Relaxed structures from a DFT study of the Σ75 (7-51)[11-2] symmetric tilt grain boundary in fluorite CoSi2

They can include metastable forms and reference structures, such as a clean host or a free molecule. Learned potentials proposed many of the starting structures, and made any amorphous part.

One form of the boundary (40 Co and 80 Si atoms), relaxed in r2SCAN:
120
Lattice="6.5102 0 0 -3.2551 9.3966 0 0 0 24.9331" pbc="T T T"
Co 1.567 9.297 0.099
Si 0.478 0.655 0.245
Si 4.77 2.175 0.532
Co 0.445 2.913 0.668
Si 2.633 3.655 0.823
Si 0.493 5.156 1.256
Co 2.686 5.877 1.417
Si -1.65 6.621 1.543
Si 2.695 8.142 1.704
Co -1.673 8.929 1.931
Si 3.714 0.313 2.027
Si 1.492 1.838 2.394
Co 3.657 2.576 2.596
Si -0.675 3.292 2.593
Si 3.766 4.859 3.174
Co -0.528 5.412 3.413
Si 1.631 6.248 3.45
Si -0.547 7.72 3.532
Co 1.601 8.55 3.627
Si 0.427 0.019 3.796
Si 4.812 1.419 4.147
Co 0.344 2.419 4.451
Si 2.574 3.113 4.453
Si 0.477 4.643 5.341
Co 2.731 5.249 5.357
Si -1.607 6.03 5.425
Si 2.724 7.525 5.374
Co -1.635 8.365 5.434
Si 0.46 9.04 5.439
Si 1.608 1.162 5.771
Si 5.1 1.335 6.626
Co 1.794 3.166 6.559
Co 1.622 8.44 7.199
Si -2.805 9.067 7.197
Si -0.495 7.595 7.298
Si 3.723 4.634 7.449
Co -0.45 5.293 7.394
Si 1.702 6.137 7.353
Si -0.382 3.164 8.12
Co 3.916 2.471 8.198
Si 1.764 1.694 8.436
Si 3.82 0.19 8.828
Co -1.57 8.785 8.978
Si 2.767 7.97 9.153
Co 2.799 5.715 9.347
Si -1.543 6.442 9.268
Si 0.608 5.006 9.555
Si 2.794 3.503 9.991
Co 0.602 2.739 10.118
Si 4.922 2.038 10.267
Si 0.579 0.51 10.625
Co 1.681 9.153 10.753
Si -0.461 8.364 10.912
Si 1.714 6.841 11.146
Co -0.457 6.097 11.275
Si 3.859 5.37 11.42
Si -0.47 3.862 11.824
Co 3.847 3.14 12.012
Si 1.669 2.392 12.142
Si 3.846 0.879 12.414
Co 1.688 0.099 12.565
Si 2.777 8.742 12.712
Si -1.515 7.221 12.998
Co 2.811 6.483 13.134
Si 0.622 5.742 13.29
Si 2.763 4.24 13.723
Co 0.569 3.52 13.884
Si 4.905 2.776 14.01
Si 0.56 1.255 14.171
Co 4.928 0.467 14.398
Si -0.459 9.084 14.494
Si 1.763 7.559 14.86
Si 3.93 6.105 15.059
Co -0.402 6.82 15.062
Si -0.511 4.537 15.641
Si 1.624 3.149 15.917
Co 3.783 3.985 15.88
Si 3.802 1.677 15.999
Co 1.654 0.846 16.093
Si 2.828 9.377 16.262
Si -1.557 7.978 16.613
Si 0.681 6.283 16.92
Co 2.911 6.978 16.918
Si 0.531 1.871 17.841
Co 0.524 4.148 17.824
Si 2.778 4.753 17.807
Si 2.795 0.357 17.906
Co 4.89 1.031 17.901
Si 4.862 3.366 17.892
Si 1.647 8.234 18.237
Co 1.461 6.231 19.025
Si -1.845 8.062 19.092
Si 6.06 0.33 19.664
Co 1.633 0.956 19.665
Si 3.75 1.801 19.765
Si 1.553 3.26 19.819
Co 3.705 4.103 19.86
Si -0.467 4.763 19.916
Si 3.637 6.233 20.587
Co -0.661 6.925 20.664
Si 1.491 7.703 20.903
Si -0.565 9.207 21.294
Co 4.825 0.611 21.445
Si 0.488 1.426 21.62
Si 4.798 2.954 21.734
Co 0.456 3.681 21.814
Si 2.647 4.391 22.022
Si 0.462 5.894 22.457
Co 2.653 6.657 22.584
Si -1.667 7.358 22.734
Si 2.676 8.887 23.091
Co 1.574 0.244 23.22
Si 3.717 1.033 23.379
Si 1.541 2.555 23.612
Co 3.713 3.3 23.742
Si -0.604 4.027 23.887
Si 3.726 5.535 24.29
Co -0.592 6.256 24.479
Si 1.586 7.005 24.609
Si -0.591 8.518 24.881

One form of the boundary (80 Co and 160 Si atoms), relaxed in r2SCAN:
240
Lattice="13.0204 0 0 -3.2551 9.3966 0 0 0 24.9709" pbc="T T T"
Co 8.067 9.243 0.073
Si 0.481 0.566 0.182
Si 6.981 0.611 0.254
Si 4.783 2.089 0.438
Si 11.232 2.105 0.514
Co 0.414 2.842 0.577
Co 6.933 2.867 0.717
Si 2.622 3.569 0.741
Si 9.114 3.602 0.848
Si 0.492 5.065 1.25
Si 6.986 5.112 1.293
Co 2.681 5.794 1.404
Co 9.175 5.823 1.48
Si -1.661 6.511 1.581
Si 4.855 6.596 1.555
Si 2.698 8.094 1.638
Si 9.176 8.098 1.72
Si 3.744 0.204 1.946
Co -1.661 8.817 1.884
Si 10.237 0.245 2.043
Co 4.828 8.897 1.957
Si 1.525 1.723 2.223
Si 7.952 1.764 2.476
Co 3.736 2.49 2.452
Si -0.74 3.219 2.487
Co 10.1 2.51 2.616
Si 5.898 3.264 2.728
Si 3.817 4.781 3.094
Si 10.225 4.762 3.241
Co -0.533 5.279 3.429
Co 5.944 5.466 3.389
Si 1.63 6.1 3.45
Si 8.131 6.204 3.512
Si -0.537 7.618 3.521
Si 5.888 7.748 3.633
Co 1.619 8.399 3.565
Co 8.096 8.499 3.685
Si -2.826 9.334 3.737
Si 3.729 9.297 3.887
Si 4.83 1.298 4.001
Si 11.313 1.39 4.152
Co 0.378 2.328 4.164
Si 2.554 3.041 4.205
Co 6.806 2.173 4.604
Si 9.047 2.923 4.57
Si 6.979 4.528 5.213
Si 2.762 7.383 5.308
Si 1.788 1.132 5.402
Si 0.526 4.414 5.378
Co 2.786 5.052 5.371
Co 9.24 5.164 5.408
Si -1.561 5.966 5.434
Si 4.961 5.977 5.449
Si 9.301 7.515 5.411
Si 0.61 8.954 5.424
Co -1.538 8.34 5.463
Si 6.942 9.054 5.488
Co 4.833 8.302 5.646
Si 7.41 0.83 6.442
Si 5.048 1.419 6.49
Si 2.694 3.048 6.56
Co 8.095 3.066 6.618
Si 11.429 1.435 6.745
Co 0.516 2.375 6.727
Si 0.509 0.008 7.148
Co 1.998 8.526 7.124
Co 8.236 8.511 7.209
Si 1.806 6.165 7.343
Si -0.31 7.637 7.301
Si 6.172 7.561 7.284
Co -0.36 5.321 7.4
Co 6.234 5.29 7.358
Si 8.33 6.207 7.371
Si 10.321 4.679 7.462
Si 4.01 4.764 7.65
Co 4.015 2.478 8.213
Si 6.17 3.218 8.165
Co 10.264 2.58 8.325
Si -0.615 3.278 8.369
Si 8.227 1.764 8.541
Si 1.753 1.73 8.573
Co 4.822 8.854 8.595
Si 3.96 0.207 8.758
Si 10.311 0.272 8.765
Co -1.448 8.819 8.908
Si 9.391 8.052 9.11
Si 5.016 6.54 9.228
Si 2.775 8.031 9.151
Si -1.466 6.499 9.259
Co 2.866 5.771 9.37
Co 9.381 5.774 9.36
Si 0.678 5.072 9.58
Si 7.176 5.065 9.562
Si 2.835 3.552 10
Si 9.262 3.592 10.104
Co 0.627 2.84 10.228
Co 7.091 2.813 10.196
Si 4.938 2.063 10.336
Si 11.424 2.105 10.327
Si 7.108 0.544 10.503
Si 0.614 0.556 10.591
Co 8.173 9.215 10.684
Si 5.99 8.462 10.75
Co 1.704 9.188 10.775
Si -0.434 8.424 10.907
Si 8.249 6.93 11.093
Co 6.065 6.211 11.205
Si 1.765 6.896 11.175
Co -0.4 6.156 11.296
Si 10.435 5.437 11.412
Si 3.889 5.432 11.463
Si 6.027 3.967 11.844
Si -0.462 3.932 11.918
Co 3.854 3.201 12.039
Co 10.371 3.216 12.061
Si 1.693 2.447 12.216
Si 8.191 2.472 12.176
Si 3.864 0.926 12.448
Si 10.355 0.939 12.377
Co 8.191 0.171 12.454
Co 1.698 0.154 12.559
Si 2.785 8.786 12.739
Si 9.285 8.831 12.668
Si 4.982 7.308 12.923
Si -1.466 7.292 13
Co 9.351 6.555 13.063
Si 7.143 5.827 13.227
Co 2.832 6.53 13.202
Si 0.651 5.795 13.334
Si 9.273 4.331 13.736
Si 2.779 4.285 13.779
Co 7.084 3.602 13.89
Si 4.911 2.8 14.041
Co 0.59 3.573 13.966
Si 7.067 1.303 14.124
Si 11.426 2.886 14.066
Si 0.59 1.299 14.205
Co 4.938 0.5 14.443
Co 11.426 0.579 14.369
Si 6.021 9.193 14.431
Si -0.472 9.152 14.528
Si 8.241 7.674 14.709
Co 6.029 6.907 14.938
Si 10.505 6.177 14.972
Si 1.813 7.632 14.962
Co -0.335 6.887 15.102
Si 3.867 6.133 15.214
Si 5.949 4.616 15.58
Si -0.46 4.635 15.727
Si 8.135 3.297 15.935
Co 3.821 3.931 15.874
Co 10.298 4.117 15.914
Si 10.302 1.778 16.006
Si 1.634 3.193 15.997
Co 8.146 0.997 16.05
Si 3.878 1.649 16.119
Si 12.592 0.063 16.223
Co 1.669 0.897 16.171
Si 6.037 0.1 16.373
Si 4.935 8.099 16.487
Co 9.388 7.068 16.65
Si -1.547 8.007 16.638
Si 7.211 6.355 16.69
Si 0.718 6.474 17.056
Co 2.959 7.224 17.089
Si 2.786 4.869 17.698
Si 7.003 2.013 17.794
Si 9.155 0.443 17.909
Co 11.303 1.057 17.948
Si 0.464 1.882 17.896
Si 4.804 3.42 17.934
Si 11.327 3.431 17.92
Co 0.526 4.232 17.894
Co 6.979 4.344 17.857
Si 9.24 4.983 17.863
Si 7.978 8.265 17.887
Si 2.823 0.343 17.974
Co 4.932 1.095 18.132
Si 2.355 8.567 18.928
Si 7.071 6.349 19.045
Si 4.717 7.977 18.975
Co 1.67 6.331 19.104
Co 9.25 7.021 19.213
Si -1.664 7.961 19.231
Co 7.767 0.871 19.61
Si 9.256 9.389 19.633
Co 1.529 0.885 19.695
Si 3.593 1.836 19.77
Si 10.075 1.76 19.787
Si 7.96 3.232 19.829
Co 3.531 4.106 19.844
Si 1.435 3.19 19.856
Co 10.125 4.075 19.886
Si -0.556 4.718 19.948
Si 5.755 4.632 20.135
Si 3.595 6.179 20.65
Co 5.75 6.919 20.698
Co -0.499 6.817 20.81
Si 10.381 6.118 20.854
Si 1.538 7.633 21.027
Co 4.943 0.543 21.081
Si 8.012 7.667 21.059
Si 5.805 9.19 21.243
Si -0.545 9.125 21.25
Co 11.213 0.577 21.393
Si 0.374 1.345 21.595
Si 6.99 1.365 21.636
Si 4.749 2.857 21.714
Si 11.231 2.898 21.745
Co 0.384 3.623 21.845
Co 6.899 3.626 21.855
Si 2.589 4.331 22.047
Si 9.088 4.325 22.066
Si 6.93 5.845 22.486
Si 0.503 5.805 22.589
Co 2.675 6.583 22.681
Co 9.139 6.557 22.713
Si -1.659 7.292 22.812
Si 4.827 7.334 22.821
Si 2.657 8.853 22.989
Si 9.151 8.841 23.077
Co 1.592 0.182 23.17
Si 3.775 0.934 23.236
Co 8.061 0.208 23.261
Si 10.199 0.973 23.392
Si 1.516 2.467 23.578
Si 8 2.501 23.66
Co 3.7 3.185 23.69
Co 10.165 3.24 23.782
Si -0.67 3.959 23.897
Si 5.876 3.964 23.948
Si 3.738 5.429 24.33
Si 10.227 5.465 24.403
Co -0.605 6.18 24.547
Co 5.911 6.196 24.524
Si 1.574 6.924 24.661
Si 8.072 6.95 24.701
Si -0.59 8.457 24.862
Si 5.901 8.471 24.934
Co 1.574 9.225 24.939

The cleaved cell (86 Co and 172 Si atoms, net moment 0.5 μB), relaxed in r2SCAN with forces of up to 0.14 eV/Å left:
258
Lattice="13.0204 0 0 3.2551 9.3966 0 0 0 39.6498" pbc="T T F"
Si 5.863 2.319 6.839
Si 12.543 2.352 6.901
Si 1.655 0.81 7.108
Si 8.035 1.033 7.129
Co 5.993 0.136 7.216
Co 12.521 0.175 7.162
Si 13.642 8.851 7.322
Si 7.029 8.896 7.391
Co 11.404 8.128 7.534
Si 9.177 7.308 7.613
Co 7.04 6.599 7.748
Si 2.743 7.323 7.705
Co 13.544 6.626 7.797
Si 11.422 5.811 7.911
Si 4.83 5.914 7.959
Si 7.058 4.364 8.199
Si 13.603 4.354 8.219
Co 4.869 3.621 8.275
Co 11.389 3.59 8.281
Si 9.244 2.844 8.435
Si 2.701 2.854 8.468
Si 4.864 1.318 8.881
Si 11.387 1.288 8.855
Co 9.201 0.572 9.014
Co 2.707 0.624 9.103
Si 3.789 9.223 9.187
Si 10.259 9.27 9.257
Si 5.973 7.723 9.444
Si 12.534 7.715 9.532
Co 10.334 7.005 9.596
Si 8.143 6.247 9.723
Co 3.8 6.99 9.707
Si 14.658 6.24 9.759
Si 3.818 4.72 10.044
Si 10.33 4.733 10.029
Co 8.166 3.966 10.141
Co 1.645 3.971 10.196
Si 5.971 3.246 10.298
Si 12.477 3.233 10.306
Si 1.61 1.744 10.739
Si 8.149 1.736 10.704
Co 5.954 1.012 10.876
Co 12.458 0.991 10.856
Si 10.302 0.223 11.028
Si 3.799 0.213 11.057
Si 9.218 8.115 11.302
Si 15.725 8.128 11.344
Co 7.066 7.344 11.432
Co 13.573 7.351 11.472
Si 4.903 6.59 11.643
Si 11.395 6.596 11.6
Si 7.078 5.081 11.866
Si 13.581 5.089 11.892
Co 4.917 4.318 12.023
Co 11.413 4.333 12.008
Si 2.733 3.585 12.193
Si 9.237 3.589 12.17
Si 4.878 2.088 12.595
Si 11.391 2.094 12.575
Co 2.699 1.342 12.741
Co 9.21 1.351 12.719
Si 0.513 0.61 12.878
Si 7.027 0.618 12.878
Si 5.972 8.473 13.142
Si 12.474 8.487 13.143
Co 3.803 7.736 13.313
Co 10.302 7.735 13.272
Si 8.138 6.968 13.436
Si 14.663 6.968 13.45
Si 3.814 5.46 13.708
Si 10.312 5.468 13.689
Co 1.649 4.697 13.882
Co 8.155 4.695 13.868
Si 5.988 3.949 14.017
Si 12.498 3.952 14.006
Si 1.613 2.457 14.431
Si 8.137 2.454 14.43
Co 5.946 1.725 14.631
Co 12.45 1.728 14.621
Si 3.766 0.981 14.746
Si 10.274 0.993 14.739
Si 9.21 8.843 14.959
Si 15.723 8.856 14.987
Co 7.047 8.091 15.136
Co 13.561 8.101 15.121
Si 11.394 7.339 15.25
Si 4.882 7.338 15.286
Si 7.083 5.825 15.55
Si 13.598 5.839 15.554
Co 4.906 5.054 15.685
Co 11.412 5.065 15.652
Si 9.242 4.333 15.848
Si 2.724 4.331 15.865
Si 4.851 2.818 16.328
Si 11.363 2.829 16.332
Co 2.659 2.109 16.498
Co 9.18 2.114 16.531
Si 0.48 1.384 16.624
Si 7.015 1.373 16.607
Si 5.964 9.227 16.804
Si 12.463 9.227 16.77
Co 3.783 8.495 16.992
Co 10.292 8.474 16.951
Si 8.136 7.7 17.095
Si 14.645 7.711 17.1
Si 10.363 6.183 17.338
Si 3.847 6.193 17.353
Si 6.036 4.652 17.583
Si 12.543 4.692 17.551
Co 8.176 5.404 17.583
Co 14.691 5.421 17.592
Si 1.562 3.139 18.241
Si 8.071 3.125 18.265
Si 3.689 1.784 18.498
Si 5.976 0.239 18.579
Si 10.24 1.786 18.6
Co 5.859 2.576 18.603
Co 12.387 2.639 18.555
Si 12.427 0.306 18.656
Si 4.951 8.011 18.846
Si 11.451 8.01 18.822
Co 7.062 8.92 18.82
Co 13.52 8.889 18.759
Si 7.035 6.552 19.165
Si 13.559 6.584 19.191
Co 4.999 5.61 19.283
Co 11.52 5.599 19.278
Si 2.824 4.87 19.383
Si 9.339 4.891 19.377
Si 2.561 0.431 20.579
Si 9.17 0.47 20.579
Co 4.85 1.198 20.584
Si 7.075 2.03 20.58
Si 13.474 1.977 20.578
Co 2.687 2.789 20.578
Co 9.195 2.863 20.575
Si 11.44 3.542 20.587
Si 4.9 3.639 20.593
Si 3.651 6.805 20.575
Si 10.221 6.814 20.575
Si 8.15 8.14 20.582
Si 14.614 8.32 20.582
Co 3.723 8.999 20.577
Co 10.222 9.043 20.578
Si 2.822 4.87 21.767
Si 9.338 4.888 21.767
Co 4.988 5.621 21.878
Co 11.512 5.605 21.878
Si 7.027 6.552 21.988
Si 13.553 6.585 21.966
Si 4.943 8.015 22.318
Si 11.445 8.013 22.339
Co 7.057 8.919 22.341
Co 13.517 8.889 22.405
Si 12.432 0.292 22.508
Si 10.252 1.787 22.548
Si 5.98 0.221 22.583
Co 5.873 2.553 22.569
Co 12.401 2.626 22.61
Si 3.696 1.78 22.661
Si 1.573 3.139 22.924
Si 8.081 3.121 22.895
Si 6.041 4.643 23.556
Si 12.551 4.688 23.59
Co 8.177 5.403 23.561
Co 14.692 5.424 23.559
Si 3.846 6.197 23.806
Si 10.362 6.18 23.817
Si 8.134 7.698 24.061
Si 14.644 7.712 24.062
Co 3.781 8.49 24.182
Co 10.291 8.463 24.22
Si 5.963 9.22 24.362
Si 12.463 9.21 24.398
Si 0.496 1.376 24.531
Si 7.025 1.362 24.551
Co 9.196 2.099 24.623
Co 2.675 2.101 24.664
Si 4.866 2.812 24.833
Si 11.378 2.821 24.826
Si 2.734 4.323 25.269
Si 9.257 4.319 25.273
Co 4.912 5.052 25.456
Co 11.422 5.058 25.488
Si 7.077 5.832 25.584
Si 13.596 5.843 25.589
Si 4.874 7.335 25.895
Si 11.394 7.332 25.918
Co 7.046 8.085 26.031
Co 13.565 8.09 26.057
Si 9.215 8.829 26.219
Si 15.734 8.834 26.202
Si 3.775 0.971 26.423
Si 10.289 0.98 26.414
Co 5.96 1.714 26.536
Co 12.469 1.713 26.539
Si 1.636 2.442 26.735
Si 8.156 2.439 26.722
Si 5.989 3.942 27.123
Si 12.509 3.939 27.127
Co 1.654 4.699 27.237
Co 8.159 4.693 27.229
Si 3.804 5.468 27.42
Si 10.303 5.47 27.435
Si 8.143 6.962 27.723
Si 14.662 6.962 27.735
Co 3.804 7.715 27.904
Co 10.308 7.716 27.915
Si 5.978 8.451 28.037
Si 12.485 8.449 28.054
Si 0.536 0.586 28.28
Si 7.046 0.59 28.284
Co 2.72 1.315 28.441
Co 9.231 1.315 28.434
Si 4.888 2.078 28.57
Si 11.397 2.078 28.572
Si 2.752 3.564 28.898
Si 9.259 3.563 28.898
Co 4.892 4.342 29.099
Co 11.403 4.341 29.102
Si 7.051 5.113 29.193
Si 13.562 5.113 29.199
Si 4.874 6.59 29.617
Si 11.384 6.59 29.621
Co 7.07 7.324 29.732
Co 13.583 7.323 29.744
Si 9.233 8.084 29.906
Si 15.747 8.082 29.901
Si 3.787 0.201 30.164
Si 10.298 0.203 30.159
Co 5.961 0.968 30.285
Co 12.474 0.966 30.285
Si 1.652 1.686 30.462
Si 8.161 1.687 30.455
Si 5.943 3.216 30.774
Si 12.458 3.215 30.772
Co 1.598 3.945 30.793
Co 8.105 3.948 30.792
Si 3.78 4.7 31.102
Si 10.288 4.701 31.101
Si 8.123 6.181 31.491
Si 14.64 6.178 31.494
Co 3.792 6.977 31.593
Co 10.298 6.976 31.594
Si 5.962 7.76 31.65
Si 12.465 7.765 31.651
Si 3.826 9.246 31.925
Si 10.332 9.251 31.927
Co 2.726 0.592 32.161
Co 9.236 0.597 32.154
Si 4.844 1.409 32.215
Si 11.349 1.416 32.21
Si 2.655 2.875 32.555
Si 9.165 2.879 32.552
Co 4.882 3.581 32.734
Co 11.395 3.585 32.73
Si 7.071 4.26 32.809
Si 13.585 4.258 32.81

The cleaved cell (86 Co and 172 Si atoms, net moment 0.6 μB), relaxed in r2SCAN with forces of up to 0.18 eV/Å left:
258
Lattice="13.0204 0 0 3.2551 9.3966 0 0 0 39.6498" pbc="T T F"
Co 11.343 3.552 6.58
Si 13.326 4.556 6.578
Co 4.909 3.501 6.669
Si 2.839 2.757 6.88
Si 9.225 2.751 6.879
Si 4.906 1.292 7.101
Si 11.323 1.372 7.107
Co 2.742 0.548 7.182
Co 9.212 0.508 7.179
Si 3.859 9.226 7.439
Si 10.266 9.268 7.387
Co 10.34 6.971 7.721
Si 6.019 7.707 7.696
Si 12.555 7.666 7.652
Co 3.838 6.977 7.782
Si 14.668 6.275 7.857
Si 8.143 6.251 7.979
Si 3.839 4.723 8.228
Si 10.32 4.706 8.224
Co 1.614 3.977 8.303
Co 8.099 3.995 8.327
Si 12.463 3.198 8.534
Si 5.984 3.19 8.591
Si 1.635 1.695 8.856
Si 8.13 1.674 8.862
Co 12.47 0.969 9.024
Co 5.97 0.951 9.11
Si 3.792 0.2 9.185
Si 10.291 0.188 9.175
Si 9.257 8.066 9.424
Si 15.765 8.089 9.457
Co 13.599 7.333 9.636
Si 11.413 6.589 9.706
Co 7.083 7.356 9.687
Si 4.904 6.606 9.761
Si 7.057 5.101 10.079
Si 13.592 5.087 10.069
Co 4.889 4.346 10.238
Co 11.408 4.328 10.204
Si 2.723 3.6 10.339
Si 9.225 3.59 10.318
Si 11.393 2.084 10.743
Si 4.882 2.096 10.76
Co 2.697 1.362 10.866
Co 9.222 1.353 10.867
Si 0.527 0.599 11.044
Si 7.06 0.594 11.078
Si 5.968 8.495 11.325
Si 12.491 8.48 11.293
Co 10.33 7.712 11.415
Co 3.81 7.735 11.453
Si 8.168 6.957 11.638
Si 14.676 6.966 11.608
Si 3.807 5.482 11.903
Si 10.317 5.462 11.871
Co 8.169 4.679 12.047
Co 1.662 4.696 12.05
Si 6.001 3.938 12.199
Si 12.514 3.945 12.175
Si 8.154 2.442 12.598
Si 1.63 2.454 12.592
Co 5.96 1.714 12.797
Co 12.466 1.721 12.782
Si 3.769 0.983 12.892
Si 10.284 0.986 12.893
Si 9.225 8.828 13.112
Si 15.733 8.847 13.139
Co 7.059 8.094 13.31
Co 13.571 8.096 13.281
Si 4.888 7.339 13.443
Si 11.404 7.329 13.412
Si 7.092 5.824 13.722
Si 13.607 5.839 13.72
Co 11.43 5.056 13.826
Co 4.921 5.053 13.861
Si 2.735 4.328 14.036
Si 9.258 4.322 14.025
Si 4.863 2.813 14.488
Si 11.373 2.823 14.493
Co 2.671 2.104 14.657
Co 9.194 2.1 14.696
Si 0.491 1.382 14.792
Si 7.025 1.362 14.778
Si 12.465 9.217 14.93
Si 5.97 9.228 14.968
Co 3.788 8.496 15.149
Co 10.299 8.461 15.107
Si 8.144 7.695 15.272
Si 14.652 7.71 15.267
Si 3.851 6.197 15.514
Si 10.368 6.177 15.5
Si 12.559 4.687 15.724
Si 6.047 4.642 15.76
Co 8.183 5.399 15.752
Co 14.7 5.422 15.758
Si 1.574 3.138 16.398
Si 8.081 3.119 16.425
Si 5.984 0.221 16.744
Si 3.695 1.776 16.659
Co 12.398 2.63 16.711
Si 12.432 0.295 16.817
Si 10.251 1.786 16.772
Co 5.87 2.557 16.757
Co 13.52 8.888 16.92
Si 4.95 8.012 17.008
Si 11.45 8.008 16.986
Co 7.063 8.915 16.987
Si 7.035 6.547 17.333
Co 4.994 5.617 17.439
Co 11.518 5.596 17.439
Si 13.558 6.581 17.355
Si 9.343 4.883 17.549
Si 2.826 4.868 17.551
Si 2.565 0.427 18.746
Si 9.171 0.464 18.743
Co 4.851 1.196 18.743
Si 7.076 2.025 18.744
Si 13.476 1.973 18.743
Co 2.687 2.787 18.74
Co 9.194 2.857 18.743
Si 11.44 3.537 18.735
Si 4.901 3.634 18.731
Si 3.658 6.801 18.745
Si 10.228 6.807 18.746
Si 8.154 8.134 18.745
Si 14.618 8.315 18.741
Co 3.727 8.995 18.745
Co 10.224 9.037 18.747
Si 2.828 4.865 19.936
Si 9.344 4.885 19.942
Co 5.003 5.604 20.037
Co 11.524 5.589 20.044
Si 13.561 6.578 20.129
Si 7.039 6.548 20.158
Si 4.953 8.009 20.479
Si 11.454 8.006 20.502
Co 7.065 8.915 20.507
Co 13.525 8.884 20.563
Si 5.979 0.231 20.745
Si 12.432 0.301 20.668
Si 10.246 1.782 20.715
Co 5.863 2.571 20.725
Si 3.694 1.78 20.825
Co 12.39 2.638 20.767
Si 1.568 3.136 21.08
Si 8.076 3.121 21.053
Si 6.043 4.648 21.736
Co 8.182 5.399 21.737
Co 14.699 5.418 21.728
Si 12.553 4.689 21.769
Si 3.852 6.192 21.966
Si 10.369 6.179 21.984
Si 8.139 7.696 22.234
Si 14.651 7.708 22.223
Co 3.787 8.492 22.334
Co 10.296 8.467 22.374
Si 5.969 9.222 22.525
Si 12.466 9.221 22.551
Si 0.488 1.38 22.697
Si 7.021 1.367 22.712
Co 2.665 2.105 22.822
Co 9.189 2.109 22.784
Si 4.857 2.814 22.996
Si 11.371 2.826 22.992
Si 2.732 4.328 23.456
Si 9.254 4.329 23.468
Co 4.912 5.054 23.631
Co 11.423 5.061 23.668
Si 7.089 5.825 23.77
Si 13.605 5.838 23.766
Si 4.881 7.337 24.047
Si 11.399 7.334 24.075
Co 7.047 8.086 24.197
Co 13.566 8.096 24.2
Si 15.73 8.849 24.345
Si 9.213 8.837 24.367
Si 3.772 0.977 24.579
Si 10.286 0.987 24.58
Co 5.956 1.719 24.691
Co 12.461 1.725 24.702
Si 8.146 2.449 24.884
Si 1.622 2.454 24.893
Si 6.001 3.944 25.29
Si 12.505 3.948 25.315
Co 1.656 4.698 25.438
Co 8.167 4.691 25.441
Si 3.816 5.465 25.605
Si 10.32 5.466 25.628
Si 8.137 6.962 25.899
Si 14.665 6.967 25.876
Co 3.804 7.731 26.031
Co 10.304 7.729 26.054
Si 5.976 8.464 26.195
Si 12.478 8.478 26.181
Si 0.519 0.605 26.449
Si 7.036 0.611 26.445
Co 2.705 1.335 26.584
Co 9.222 1.343 26.59
Si 4.881 2.082 26.724
Si 11.403 2.09 26.75
Si 2.734 3.578 27.124
Si 9.25 3.581 27.133
Co 4.918 4.318 27.264
Co 11.419 4.335 27.31
Si 7.081 5.076 27.433
Si 13.584 5.087 27.426
Si 4.895 6.583 27.707
Si 11.392 6.599 27.734
Co 7.061 7.33 27.915
Co 13.578 7.347 27.858
Si 9.214 8.109 28.023
Si 15.732 8.118 27.998
Si 3.798 0.209 28.276
Si 10.305 0.221 28.291
Co 5.953 0.999 28.444
Co 12.464 0.981 28.471
Si 1.624 1.727 28.595
Si 8.155 1.724 28.594
Si 5.965 3.231 28.974
Si 12.476 3.226 29.012
Co 1.642 3.964 29.126
Co 8.189 3.96 29.142
Si 3.811 4.713 29.229
Si 10.342 4.743 29.285
Si 8.14 6.239 29.619
Si 14.638 6.23 29.57
Co 3.792 6.979 29.671
Co 10.311 7.017 29.743
Si 12.516 7.72 29.788
Si 5.99 7.693 29.917
Si 3.788 9.225 30.145
Si 10.248 9.285 30.082
Co 2.715 0.593 30.241
Co 9.198 0.574 30.301
Si 4.864 1.336 30.451
Si 11.391 1.288 30.47
Si 2.708 2.829 30.825
Si 9.261 2.831 30.868
Co 4.868 3.619 30.982
Co 11.383 3.596 31.038
Si 7.129 4.302 31.018
Si 13.599 4.357 31.099
Si 4.763 5.871 31.347
Si 11.394 5.813 31.416
Co 13.508 6.63 31.529
Si 2.675 7.353 31.622
Co 7.027 6.528 31.66
Si 9.156 7.358 31.731
Co 11.391 8.142 31.796
Si 7.047 8.866 31.951
Si 13.625 8.859 32.019
Co 5.988 0.206 32.142
Co 12.513 0.182 32.168
Si 1.647 0.784 32.219
Si 8.048 1.05 32.192
Si 12.567 2.368 32.41
Si 5.876 2.41 32.537
Si 6.028 4.792 33.072
